Relaxed structures from a DFT study of the hcp Ru(0001) / Ti-terminated Mn5Si3-type Ti5Si3(10-10) junction

They can include metastable forms and reference structures, such as a clean host or a free molecule. Learned potentials proposed many of the starting structures, and made any amorphous part.

The stack (Ru85Si30Ti54), relaxed in r2SCAN under constraints:
169
Lattice="7.2994 0 0 -0.2555 15.1914 0 0 0 34" pbc="T T F"
Ru 3.142 0.594 6.5
Ru 0.55 1.488 6.5
Ru 5.259 2.381 6.5
Ru 2.667 3.275 6.5
Ru 0.076 4.169 6.5
Ru 4.784 5.062 6.5
Ru 2.193 5.956 6.5
Ru 6.901 6.849 6.5
Ru 4.31 7.743 6.5
Ru 1.718 8.637 6.5
Ru 6.426 9.53 6.5
Ru 3.835 10.424 6.5
Ru 1.244 11.317 6.5
Ru 5.952 12.211 6.5
Ru 3.361 13.105 6.5
Ru 0.769 13.998 6.5
Ru 5.478 14.892 6.5
Ru 7.296 0.002 8.614
Ru 4.705 0.895 8.614
Ru 2.114 1.789 8.614
Ru 6.822 2.682 8.614
Ru 4.231 3.576 8.614
Ru 1.639 4.47 8.614
Ru 6.347 5.363 8.614
Ru 3.756 6.257 8.614
Ru 1.165 7.151 8.614
Ru 5.873 8.044 8.614
Ru 3.282 8.938 8.614
Ru 0.69 9.831 8.614
Ru 5.399 10.725 8.614
Ru 2.807 11.619 8.614
Ru 0.216 12.512 8.614
Ru 4.924 13.406 8.614
Ru 2.333 14.299 8.614
Ru 3.118 0.599 10.724
Ru 0.547 1.488 10.716
Ru 5.249 2.385 10.722
Ru 2.664 3.285 10.719
Ru 0.078 4.181 10.715
Ru 4.786 5.059 10.719
Ru 2.184 5.959 10.733
Ru 6.908 6.859 10.723
Ru 4.325 7.744 10.724
Ru 1.713 8.626 10.708
Ru 6.437 9.537 10.728
Ru 3.841 10.434 10.72
Ru 1.258 11.322 10.74
Ru 5.945 12.224 10.729
Ru 3.373 13.106 10.731
Ru 0.761 13.991 10.727
Ru 5.465 14.878 10.726
Ru 7.272 0.006 12.807
Ru 4.659 0.881 12.774
Ru 2.072 1.84 12.841
Ru 6.824 2.686 12.789
Ru 4.189 3.568 12.84
Ru 1.66 4.449 12.836
Ru 6.384 5.4 12.815
Ru 3.765 6.251 12.8
Ru 3.266 8.928 12.765
Ru 0.726 9.805 12.815
Ru 5.407 10.74 12.825
Ru 0.197 12.494 12.829
Ru 2.333 14.274 12.816
Ru 1.138 7.173 12.871
Ru 5.907 8.039 12.873
Ru 2.849 11.642 12.877
Ru 4.909 13.405 12.955
Ru 4.872 5.051 14.845
Ru 2.959 0.613 14.874
Ru 5.229 2.368 14.852
Ru 0.078 4.152 14.916
Ru 2.156 5.965 14.907
Ru 4.29 7.747 14.909
Ru 6.53 9.616 14.921
Ru 3.914 10.289 14.885
Ru 1.299 11.321 14.915
Ru 0.734 14.007 14.89
Ru 5.47 15.03 14.947
Ru 0.471 1.504 14.989
Ru 1.786 8.615 15.018
Ru 6.015 12.145 15.062
Ru 3.303 13.233 15.143
Ru 6.916 6.775 15.175
Ru 2.799 3.403 15.361
Ti 3.786 6.103 16.836
Ti 3.886 1.185 16.922
Ti 5.669 3.648 16.913
Ti 5.711 8.623 16.904
Ti 3.642 11.373 16.907
Ti 5.558 13.72 16.938
Ti 1.182 2.4 17.227
Ti 1.101 4.915 17.173
Ti 1.005 9.969 17.223
Ti 0.968 12.532 17.178
Ti 0.997 15.069 17.197
Ti 1.082 7.43 17.275
Si 3.28 8.751 17.297
Si 6.291 1.103 17.423
Si 6.082 11.212 17.536
Si 6.192 6.163 17.648
Si 3.168 13.808 17.703
Si 3.316 3.662 17.79
Si 2.586 1.124 19.124
Si 7.054 3.678 19.103
Si 2.5 6.103 19.104
Si 6.961 8.706 19.125
Si 2.377 11.276 19.119
Si 6.896 13.783 19.113
Ti 4.845 2.365 19.442
Ti 4.697 7.455 19.407
Ti 4.661 9.976 19.38
Ti 4.79 4.918 19.476
Ti 4.65 12.505 19.467
Ti 4.614 15.04 19.454
Ti 2.023 8.693 19.913
Ti 0.232 1.126 19.952
Ti 0.174 6.203 20.007
Ti 0.044 11.257 19.961
Ti 1.9 13.767 20.038
Ti 2.046 3.624 20.061
Ti 2.96 1.092 21.644
Si 5.611 1.124 21.616
Si 4.032 3.625 21.623
Ti 6.673 3.67 21.64
Ti 2.871 6.162 21.638
Si 5.515 6.213 21.616
Si 3.937 8.711 21.596
Ti 6.591 8.733 21.643
Ti 2.775 11.226 21.639
Si 5.424 11.228 21.611
Si 3.859 13.77 21.627
Ti 6.504 13.787 21.642
Ti 0.255 1.127 23.261
Ti 2.073 3.637 23.261
Ti 0.169 6.191 23.261
Ti 1.988 8.701 23.261
Ti 0.084 11.254 23.261
Ti 1.903 13.765 23.261
Ti 4.814 2.382 23.786
Ti 4.771 4.914 23.777
Ti 4.728 7.446 23.786
Ti 4.686 9.978 23.777
Ti 4.643 12.51 23.786
Ti 4.601 15.042 23.777
Si 2.607 1.109 24.176
Si 7.02 3.655 24.176
Si 2.522 6.172 24.176
Si 6.935 8.719 24.176
Si 2.437 11.236 24.176
Si 6.85 13.783 24.176
Si 6.257 1.109 25.58
Si 3.371 3.655 25.58
Si 6.171 6.172 25.58
Si 3.285 8.719 25.58
Si 6.086 11.236 25.58
Si 3.2 13.783 25.58
Ti 1.164 2.382 25.969
Ti 1.121 4.914 25.979
Ti 1.079 7.446 25.969
Ti 1.036 9.978 25.979
Ti 0.994 12.51 25.969
Ti 0.951 15.042 25.979
Ti 3.904 1.127 26.494
Ti 5.723 3.637 26.494
Ti 3.819 6.191 26.494
Ti 5.638 8.701 26.494
Ti 3.734 11.254 26.494
Ti 5.553 13.765 26.494

The stack (Ru85Si30Ti54), relaxed in r2SCAN under constraints:
169
Lattice="7.2994 0 0 -0.2555 15.1914 0 0 0 34" pbc="T T F"
Ru 3.142 0.594 6.5
Ru 0.55 1.488 6.5
Ru 5.259 2.381 6.5
Ru 2.667 3.275 6.5
Ru 0.076 4.169 6.5
Ru 4.784 5.062 6.5
Ru 2.193 5.956 6.5
Ru 6.901 6.849 6.5
Ru 4.31 7.743 6.5
Ru 1.718 8.637 6.5
Ru 6.426 9.53 6.5
Ru 3.835 10.424 6.5
Ru 1.244 11.317 6.5
Ru 5.952 12.211 6.5
Ru 3.361 13.105 6.5
Ru 0.769 13.998 6.5
Ru 5.478 14.892 6.5
Ru 7.296 0.002 8.614
Ru 4.705 0.895 8.614
Ru 2.114 1.789 8.614
Ru 6.822 2.682 8.614
Ru 4.231 3.576 8.614
Ru 1.639 4.47 8.614
Ru 6.347 5.363 8.614
Ru 3.756 6.257 8.614
Ru 1.165 7.151 8.614
Ru 5.873 8.044 8.614
Ru 3.282 8.938 8.614
Ru 0.69 9.831 8.614
Ru 5.399 10.725 8.614
Ru 2.807 11.619 8.614
Ru 0.216 12.512 8.614
Ru 4.924 13.406 8.614
Ru 2.333 14.299 8.614
Ru 3.146 0.591 10.717
Ru 0.544 1.491 10.733
Ru 5.268 2.391 10.722
Ru 2.685 3.275 10.724
Ru 0.073 4.157 10.707
Ru 4.797 5.068 10.728
Ru 2.201 5.966 10.719
Ru 6.917 6.853 10.74
Ru 4.304 7.756 10.728
Ru 1.732 8.639 10.731
Ru 6.42 9.523 10.727
Ru 3.824 10.409 10.725
Ru 1.221 11.321 10.724
Ru 5.95 12.211 10.714
Ru 3.354 13.108 10.722
Ru 0.767 14.007 10.717
Ru 5.482 14.904 10.714
Ru 4.747 0.932 12.812
Ru 2.128 1.783 12.801
Ru 1.628 4.458 12.764
Ru 6.386 5.335 12.815
Ru 3.768 6.271 12.822
Ru 5.858 8.026 12.826
Ru 0.694 9.805 12.819
Ru 5.377 10.731 12.808
Ru 2.765 11.602 12.772
Ru 0.175 12.564 12.838
Ru 4.932 13.409 12.79
Ru 2.293 14.292 12.833
Ru -0.233 15.171 12.834
Ru 6.8 2.704 12.871
Ru 4.27 3.571 12.876
Ru 1.21 7.174 12.878
Ru 3.268 8.936 12.954
Ru 3.241 0.575 14.841
Ru 3.329 13.089 14.842
Ru 0.523 1.495 14.907
Ru 2.654 3.277 14.912
Ru 4.895 5.153 14.925
Ru 2.277 5.819 14.882
Ru 6.964 6.853 14.914
Ru 6.393 9.539 14.891
Ru 3.832 10.557 14.946
Ru 1.065 11.344 14.872
Ru 5.489 14.877 14.914
Ru 0.151 4.145 15.016
Ru 5.867 12.226 15
Ru 4.381 7.678 15.054
Ru 5.283 2.303 15.174
Ru 1.666 8.771 15.154
Ru 0.917 14.127 15.362
Ti 2.178 1.616 16.831
Ti 4.098 4.135 16.902
Ti 2.025 6.893 16.904
Ti 3.946 9.239 16.938
Ti 2.024 11.888 16.915
Ti 3.814 14.347 16.906
Ti 6.791 0.429 17.173
Ti 6.696 5.481 17.22
Ti 6.654 8.048 17.178
Ti 6.694 10.582 17.194
Ti 6.622 13.104 17.225
Ti 6.773 2.941 17.274
Si 1.669 4.266 17.307
Si 4.429 11.808 17.428
Si 4.47 6.721 17.513
Si 4.584 1.677 17.646
Si 1.56 9.322 17.709
Si 1.456 14.369 17.787
Si 0.896 1.614 19.101
Si 5.355 4.217 19.121
Si 0.77 6.787 19.116
Si 5.29 9.301 19.111
Si 0.727 11.825 19.121
Si 5.194 14.379 19.101
Ti 3.091 2.967 19.407
Ti 3.056 5.489 19.375
Ti 2.984 13.068 19.437
Ti 3.187 0.429 19.473
Ti 3.045 8.017 19.461
Ti 3.009 10.553 19.455
Ti 0.418 4.203 19.912
Ti 5.734 6.769 19.949
Ti 5.869 1.715 20.003
Ti 0.293 9.278 20.038
Ti 5.674 11.83 19.952
Ti 0.187 14.327 20.059
Ti 1.27 1.674 21.634
Si 3.913 1.725 21.613
Si 2.335 4.223 21.592
Ti 4.989 4.246 21.639
Ti 1.172 6.737 21.635
Si 3.822 6.74 21.606
Si 2.258 9.279 21.623
Ti 4.901 9.299 21.639
Ti 1.104 11.794 21.641
Si 3.754 11.829 21.613
Si 2.176 14.328 21.619
Ti 4.816 14.374 21.637
Ti 5.87 1.702 23.257
Ti 0.389 4.213 23.257
Ti 5.785 6.766 23.257
Ti 0.304 9.276 23.257
Ti 5.699 11.83 23.257
Ti 0.219 14.34 23.257
Ti 3.172 0.425 23.773
Ti 3.129 2.957 23.782
Ti 3.087 5.489 23.773
Ti 3.044 8.021 23.782
Ti 3.002 10.553 23.773
Ti 2.959 13.085 23.782
Si 0.923 1.684 24.171
Si 5.336 4.231 24.171
Si 0.837 6.748 24.171
Si 5.251 9.294 24.171
Si 0.752 11.811 24.171
Si 5.166 14.358 24.171
Si 4.572 1.684 25.576
Si 1.686 4.231 25.576
Si 4.487 6.748 25.576
Si 1.601 9.294 25.576
Si 4.402 11.811 25.576
Si 1.516 14.358 25.576
Ti 6.822 0.425 25.975
Ti 6.779 2.957 25.965
Ti 6.736 5.489 25.975
Ti 6.694 8.021 25.965
Ti 6.651 10.553 25.975
Ti 6.609 13.085 25.965
Ti 2.22 1.702 26.49
Ti 4.039 4.213 26.49
Ti 2.135 6.766 26.49
Ti 3.954 9.276 26.49
Ti 2.05 11.83 26.49
Ti 3.868 14.34 26.49

The stack (Ru86Si30Ti54), relaxed in r2SCAN under constraints:
170
Lattice="7.2994 0 0 -0.2555 15.1914 0 0 0 34" pbc="T T F"
Ru 3.142 0.594 6.5
Ru 0.55 1.488 6.5
Ru 5.259 2.381 6.5
Ru 2.667 3.275 6.5
Ru 0.076 4.169 6.5
Ru 4.784 5.062 6.5
Ru 2.193 5.956 6.5
Ru 6.901 6.849 6.5
Ru 4.31 7.743 6.5
Ru 1.718 8.637 6.5
Ru 6.426 9.53 6.5
Ru 3.835 10.424 6.5
Ru 1.244 11.317 6.5
Ru 5.952 12.211 6.5
Ru 3.361 13.105 6.5
Ru 0.769 13.998 6.5
Ru 5.478 14.892 6.5
Ru 7.296 0.002 8.614
Ru 4.705 0.895 8.614
Ru 2.114 1.789 8.614
Ru 6.822 2.682 8.614
Ru 4.231 3.576 8.614
Ru 1.639 4.47 8.614
Ru 6.347 5.363 8.614
Ru 3.756 6.257 8.614
Ru 1.165 7.151 8.614
Ru 5.873 8.044 8.614
Ru 3.282 8.938 8.614
Ru 0.69 9.831 8.614
Ru 5.399 10.725 8.614
Ru 2.807 11.619 8.614
Ru 0.216 12.512 8.614
Ru 4.924 13.406 8.614
Ru 2.333 14.299 8.614
Ru 3.163 0.585 10.726
Ru 0.538 1.493 10.7
Ru 0.103 4.172 10.745
Ru 4.82 5.071 10.674
Ru 2.169 5.934 10.72
Ru 6.93 6.86 10.732
Ru 4.344 7.758 10.656
Ru 1.683 8.662 10.677
Ru 3.858 10.448 10.675
Ru 1.17 11.306 10.74
Ru 5.944 12.19 10.743
Ru 3.344 13.111 10.679
Ru 0.748 13.992 10.701
Ru 5.458 14.888 10.736
Ru 5.282 2.365 10.754
Ru 2.673 3.271 10.753
Ru 6.415 9.523 10.768
Ru 3.225 8.944 12.638
Ru 3.765 6.25 12.674
Ru 2.734 11.585 12.705
Ru 2.055 1.675 12.784
Ru 4.426 3.669 12.786
Ru 6.369 5.332 12.847
Ru 1.299 7.214 12.838
Ru 4.879 13.311 12.814
Ru 2.259 14.209 12.77
Ru -0.226 15.184 12.81
Ru 4.798 0.903 12.938
Ru 6.837 2.685 12.897
Ru 5.815 7.938 12.865
Ru 0.618 9.738 12.928
Ru 5.342 10.719 12.914
Ru 0.11 12.605 12.867
Ru 1.657 4.464 12.991
Ru 3.253 2.739 14.745
Ru 3.168 0.276 14.847
Ru 3.48 7.763 14.794
Ru 3.363 10.326 14.82
Ru 3.222 12.92 14.831
Ru 0.626 1.379 15.046
Ru 3.329 5.254 14.958
Ru 0.571 6.229 14.98
Ru 6.114 9.251 14.994
Ru 0.713 11.36 15.011
Ru 5.827 14.334 14.97
Ru 6.029 3.995 15.107
Ru 5.351 11.692 15.647
Ru 1.033 14.016 15.644
Ru 5.281 1.483 15.727
Ru 5.452 6.545 15.693
Ru 1.353 8.883 15.664
Ru 1.306 3.911 15.785
Ti 4.247 9.039 16.935
Ti 2.344 11.57 16.904
Ti 2.465 1.438 16.983
Ti 4.263 3.998 16.957
Ti 2.372 6.479 16.952
Ti 4.116 14.151 16.952
Ti 7.054 0.196 17.429
Ti 6.977 7.762 17.373
Ti 6.946 10.317 17.394
Ti 6.854 12.857 17.404
Ti 6.996 2.707 17.452
Ti 6.983 5.227 17.505
Si 4.816 1.464 18.041
Si 4.751 6.531 17.99
Si 1.873 9.019 17.985
Si 4.688 11.584 17.967
Si 1.75 14.093 17.964
Si 1.912 3.936 18.062
Si 1.158 1.461 19.297
Si 5.574 3.961 19.311
Si 1.095 6.521 19.292
Si 5.533 9.046 19.262
Si 1.015 11.575 19.264
Si 5.419 14.12 19.278
Ti 3.406 0.173 19.717
Ti 3.341 5.248 19.723
Ti 3.315 7.783 19.715
Ti 3.274 10.312 19.698
Ti 3.217 12.84 19.699
Ti 3.372 2.705 19.761
Ti 0.551 9.041 20.233
Ti 5.988 11.588 20.235
Ti 0.446 14.095 20.239
Ti 6.145 1.45 20.276
Ti 0.593 3.978 20.29
Ti 6.069 6.519 20.251
Ti 5.174 9.062 21.848
Ti 1.353 11.555 21.849
Ti 1.522 1.424 21.864
Si 4.172 1.439 21.873
Si 2.586 3.98 21.873
Ti 5.232 3.994 21.871
Ti 1.44 6.502 21.862
Si 4.094 6.523 21.864
Si 2.515 9.041 21.858
Si 4.009 11.582 21.855
Si 2.421 14.089 21.86
Ti 5.077 14.119 21.856
Ti 6.125 1.457 23.499
Ti 0.644 3.968 23.499
Ti 6.04 6.521 23.499
Ti 0.559 9.031 23.499
Ti 5.955 11.585 23.499
Ti 0.474 14.095 23.499
Ti 3.427 0.18 24.014
Ti 3.385 2.712 24.024
Ti 3.342 5.244 24.014
Ti 3.3 7.776 24.024
Ti 3.257 10.308 24.014
Ti 3.215 12.84 24.024
Si 1.178 1.439 24.413
Si 5.592 3.986 24.413
Si 1.093 6.503 24.413
Si 5.506 9.05 24.413
Si 1.008 11.567 24.413
Si 5.421 14.113 24.413
Si 4.828 1.439 25.818
Si 1.942 3.986 25.818
Si 4.743 6.503 25.818
Si 1.857 9.05 25.818
Si 4.658 11.567 25.818
Si 1.771 14.113 25.818
Ti 7.077 0.18 26.216
Ti 7.035 2.712 26.207
Ti 6.992 5.244 26.216
Ti 6.949 7.776 26.207
Ti 6.907 10.308 26.216
Ti 6.864 12.84 26.207
Ti 2.476 1.457 26.732
Ti 4.294 3.968 26.732
Ti 2.39 6.521 26.732
Ti 4.209 9.031 26.732
Ti 2.305 11.585 26.732
Ti 4.124 14.095 26.732

The stack (Ru84Si30Ti54), relaxed in r2SCAN under constraints:
168
Lattice="7.2994 0 0 -0.2555 15.1914 0 0 0 34" pbc="T T F"
Ru 3.142 0.594 6.5
Ru 0.55 1.488 6.5
Ru 5.259 2.381 6.5
Ru 2.667 3.275 6.5
Ru 0.076 4.169 6.5
Ru 4.784 5.062 6.5
Ru 2.193 5.956 6.5
Ru 6.901 6.849 6.5
Ru 4.31 7.743 6.5
Ru 1.718 8.637 6.5
Ru 6.426 9.53 6.5
Ru 3.835 10.424 6.5
Ru 1.244 11.317 6.5
Ru 5.952 12.211 6.5
Ru 3.361 13.105 6.5
Ru 0.769 13.998 6.5
Ru 5.478 14.892 6.5
Ru 7.296 0.002 8.614
Ru 4.705 0.895 8.614
Ru 2.114 1.789 8.614
Ru 6.822 2.682 8.614
Ru 4.231 3.576 8.614
Ru 1.639 4.47 8.614
Ru 6.347 5.363 8.614
Ru 3.756 6.257 8.614
Ru 1.165 7.151 8.614
Ru 5.873 8.044 8.614
Ru 3.282 8.938 8.614
Ru 0.69 9.831 8.614
Ru 5.399 10.725 8.614
Ru 2.807 11.619 8.614
Ru 0.216 12.512 8.614
Ru 4.924 13.406 8.614
Ru 2.333 14.299 8.614
Ru 3.136 0.576 10.728
Ru 0.529 1.492 10.711
Ru 5.262 2.386 10.72
Ru 2.662 3.28 10.709
Ru 0.059 4.171 10.709
Ru 4.767 5.084 10.729
Ru 2.184 5.958 10.734
Ru 6.88 6.857 10.736
Ru 1.735 8.637 10.712
Ru 6.435 9.519 10.705
Ru 3.849 10.426 10.74
Ru 1.275 11.324 10.712
Ru 5.983 12.234 10.733
Ru 3.367 13.092 10.736
Ru 0.797 13.993 10.728
Ru 5.47 14.88 10.724
Ru 4.298 7.75 10.752
Ru 0.744 9.81 12.741
Ru 4.7 0.896 12.794
Ru 2.054 1.797 12.758
Ru 4.216 3.571 12.778
Ru 1.581 4.438 12.799
Ru 6.335 5.356 12.798
Ru 1.153 7.212 12.793
Ru 5.527 10.75 12.77
Ru 0.318 12.507 12.844
Ru 7.043 15.17 12.78
Ru 6.79 2.694 12.864
Ru 3.728 6.293 12.885
Ru 5.834 8.07 12.879
Ru 3.233 8.887 12.864
Ru 2.837 11.601 12.915
Ru 4.905 13.376 12.856
Ru 2.374 14.27 12.909
Ru 3.104 0.758 14.844
Ru 2.038 5.914 14.85
Ru 4.163 10.308 14.818
Ru 0.387 1.417 14.934
Ru 2.665 3.32 14.91
Ru 4.773 5.025 14.877
Ru 6.789 6.854 14.918
Ru 6.105 12.234 14.893
Ru 5.473 14.891 14.893
Ru 5.209 2.402 14.996
Ru 6.646 9.47 14.982
Ru 1.399 10.925 15.039
Ru 0.787 14.1 15.016
Ru -0.016 4.201 15.079
Ru 3.539 12.845 15.236
Ru 3.999 7.661 15.282
Ti 1.26 7.67 16.525
Ti 3.201 5.092 16.847
Ti 3.036 10.106 16.84
Ti 1.119 12.556 16.849
Ti 1.236 2.507 16.88
Ti 3.022 14.924 16.857
Ti 5.788 6.261 17.133
Ti 5.701 8.765 17.12
Ti 5.66 11.281 17.129
Ti 5.702 13.798 17.142
Ti 5.919 1.179 17.22
Si 3.665 2.406 17.251
Ti 5.88 3.731 17.28
Si 0.761 5.092 17.406
Si 0.622 10.021 17.477
Si 0.591 15.107 17.47
Si 3.546 7.553 17.68
Si 3.507 12.557 17.74
Si -0.093 7.528 18.952
Si -0.025 2.439 19.093
Si 4.442 5.048 19.083
Si 4.335 10.059 19.057
Si 7.086 12.569 19.052
Si 4.293 15.066 19.067
Ti 2.279 1.187 19.317
Ti 2.214 3.733 19.326
Ti 2.136 6.264 19.375
Ti 2.094 8.812 19.385
Ti 2.049 11.313 19.43
Ti 2.016 13.85 19.429
Ti 4.908 2.474 19.86
Ti 6.797 4.976 19.878
Ti 4.885 7.548 19.949
Ti 6.687 10.038 19.899
Ti 6.628 15.105 19.907
Ti 4.792 12.587 20.011
Si 2.99 2.467 21.529
Si 1.414 4.974 21.539
Ti 0.25 7.502 21.544
Si 2.899 7.535 21.548
Ti 0.343 2.444 21.592
Ti 4.064 5.013 21.585
Si 1.316 10.032 21.562
Ti 3.971 10.073 21.58
Ti 0.174 12.571 21.582
Si 2.815 12.595 21.574
Si 1.247 15.14 21.552
Ti 3.893 15.136 21.581
Ti 4.939 2.471 23.197
Ti 6.757 4.982 23.197
Ti 4.853 7.535 23.197
Ti 6.672 10.046 23.197
Ti 4.768 12.599 23.197
Ti 6.587 15.11 23.197
Ti 2.241 1.195 23.713
Ti 2.198 3.727 23.722
Ti 2.156 6.259 23.713
Ti 2.113 8.791 23.722
Ti 2.07 11.322 23.713
Ti 2.028 13.854 23.722
Si -0.008 2.453 24.111
Si 4.405 5 24.111
Si -0.094 7.517 24.111
Si 4.32 10.064 24.111
Si -0.179 12.581 24.111
Si 4.235 15.128 24.111
Si 3.641 2.453 25.516
Si 0.755 5 25.516
Si 3.556 7.517 25.516
Si 0.67 10.064 25.516
Si 3.471 12.581 25.516
Si 0.585 15.128 25.516
Ti 5.891 1.195 25.914
Ti 5.848 3.727 25.905
Ti 5.805 6.259 25.914
Ti 5.763 8.791 25.905
Ti 5.72 11.322 25.914
Ti 5.678 13.854 25.905
Ti 1.289 2.471 26.43
Ti 3.108 4.982 26.43
Ti 1.204 7.535 26.43
Ti 3.022 10.046 26.43
Ti 1.119 12.599 26.43
Ti 2.937 15.11 26.43

The stack (Ru83Si30Ti54), relaxed in r2SCAN under constraints:
167
Lattice="7.2994 0 0 -0.2555 15.1914 0 0 0 34" pbc="T T F"
Ru 3.142 0.594 6.5
Ru 0.55 1.488 6.5
Ru 5.259 2.381 6.5
Ru 2.667 3.275 6.5
Ru 0.076 4.169 6.5
Ru 4.784 5.062 6.5
Ru 2.193 5.956 6.5
Ru 6.901 6.849 6.5
Ru 4.31 7.743 6.5
Ru 1.718 8.637 6.5
Ru 6.426 9.53 6.5
Ru 3.835 10.424 6.5
Ru 1.244 11.317 6.5
Ru 5.952 12.211 6.5
Ru 3.361 13.105 6.5
Ru 0.769 13.998 6.5
Ru 5.478 14.892 6.5
Ru 7.296 0.002 8.614
Ru 4.705 0.895 8.614
Ru 2.114 1.789 8.614
Ru 6.822 2.682 8.614
Ru 4.231 3.576 8.614
Ru 1.639 4.47 8.614
Ru 6.347 5.363 8.614
Ru 3.756 6.257 8.614
Ru 1.165 7.151 8.614
Ru 5.873 8.044 8.614
Ru 3.282 8.938 8.614
Ru 0.69 9.831 8.614
Ru 5.399 10.725 8.614
Ru 2.807 11.619 8.614
Ru 0.216 12.512 8.614
Ru 4.924 13.406 8.614
Ru 2.333 14.299 8.614
Ru 3.133 0.604 10.745
Ru 0.549 1.487 10.72
Ru 5.247 2.383 10.747
Ru 2.663 3.274 10.721
Ru 0.081 4.176 10.721
Ru 4.784 5.052 10.719
Ru 2.192 5.949 10.727
Ru 6.903 6.85 10.718
Ru 4.32 7.734 10.719
Ru 1.71 8.632 10.699
Ru 6.44 9.532 10.716
Ru 3.843 10.435 10.701
Ru 1.261 11.32 10.724
Ru 5.947 12.233 10.716
Ru 3.371 13.118 10.723
Ru 0.772 14.003 10.716
Ru 5.47 14.896 10.725
Ru 4.68 0.902 12.847
Ru 6.818 2.699 12.818
Ru 6.362 5.371 12.813
Ru 3.766 6.239 12.807
Ru 1.157 7.184 12.825
Ru 5.888 8.054 12.847
Ru 3.257 8.928 12.754
Ru 0.716 9.811 12.816
Ru 5.423 10.743 12.772
Ru 2.837 11.638 12.845
Ru 0.213 12.514 12.795
Ru 2.339 14.321 12.841
Ru 7.039 15.186 12.831
Ru 2.139 1.797 12.899
Ru 4.212 3.549 12.874
Ru 1.628 4.446 12.861
Ru 4.909 13.421 12.924
Ru 3.961 10.296 14.822
Ru 0.548 1.453 14.907
Ru 4.87 5.077 14.918
Ru 2.148 5.982 14.875
Ru 4.226 7.73 14.896
Ru 1.264 11.315 14.881
Ru 0.753 13.978 14.907
Ru 0.063 4.191 15.002
Ru 6.914 6.842 14.987
Ru 1.777 8.66 15.05
Ru 6.502 9.619 14.957
Ru 6.004 12.148 14.964
Ru 5.505 15.017 14.967
Ti 5.306 2.495 15.069
Ru 2.664 3.311 15.098
Ru 3.321 13.188 15.057
Ti 3.045 0.564 15.237
Ti 3.581 5.911 16.824
Ti 5.583 8.311 16.836
Ti 3.34 11.192 16.819
Ti 5.314 13.511 16.864
Si 6.105 5.522 17.11
Ti 0.765 12.334 17.133
Si 5.676 0.945 17.225
Ti 0.862 2.217 17.164
Ti 1.223 4.61 17.197
Ti 0.878 7.171 17.219
Ti 0.814 9.729 17.198
Ti 0.476 14.92 17.172
Si 3.439 3.114 17.338
Si 3.112 8.525 17.289
Si 5.848 10.957 17.279
Si 2.89 13.803 17.489
Si 2.442 0.878 18.856
Si 6.86 3.522 18.991
Si 2.166 11.036 19.05
Si 2.3 5.974 19.081
Si 6.778 8.484 19.054
Si 6.676 13.521 19.052
Ti 4.711 2.151 19.33
Ti 4.53 4.671 19.271
Ti 4.541 7.209 19.294
Ti 4.467 9.749 19.266
Ti 4.417 12.282 19.315
Ti 4.455 14.812 19.339
Ti -0.094 5.973 19.732
Ti 0.056 0.939 19.774
Ti 1.941 3.387 19.781
Ti 1.828 8.48 19.843
Ti -0.186 11.013 19.792
Ti 1.725 13.567 19.855
Ti 2.758 0.876 21.476
Si 5.434 0.902 21.487
Si 3.852 3.41 21.475
Ti 6.519 3.44 21.519
Ti 2.689 5.93 21.548
Si 5.342 5.944 21.465
Si 3.76 8.483 21.477
Ti 6.402 8.499 21.542
Ti 2.592 11.005 21.533
Si 5.237 11.011 21.478
Si 3.664 13.549 21.488
Ti 6.315 13.562 21.544
Ti 0.078 0.898 23.132
Ti 1.897 3.409 23.132
Ti -0.007 5.962 23.132
Ti 1.812 8.472 23.132
Ti -0.092 11.026 23.132
Ti 1.726 13.536 23.132
Ti 4.595 4.685 23.647
Ti 4.509 9.749 23.647
Ti 4.424 14.813 23.647
Ti 4.637 2.153 23.657
Ti 4.552 7.217 23.657
Ti 4.467 12.281 23.657
Si 2.43 0.88 24.046
Si 6.844 3.427 24.046
Si 2.345 5.944 24.046
Si 6.759 8.491 24.046
Si 2.26 11.008 24.046
Si 6.674 13.554 24.046
Si 6.08 0.88 25.451
Si 3.194 3.427 25.451
Si 5.995 5.944 25.451
Si 3.109 8.491 25.451
Si 5.91 11.008 25.451
Si 3.024 13.554 25.451
Ti 0.987 2.153 25.84
Ti 0.945 4.685 25.849
Ti 0.902 7.217 25.84
Ti 0.86 9.749 25.849
Ti 0.817 12.281 25.84
Ti 0.775 14.813 25.849
Ti 3.728 0.898 26.365
Ti 5.546 3.409 26.365
Ti 3.643 5.962 26.365
Ti 5.461 8.472 26.365
Ti 3.558 11.026 26.365
Ti 5.376 13.536 26.365
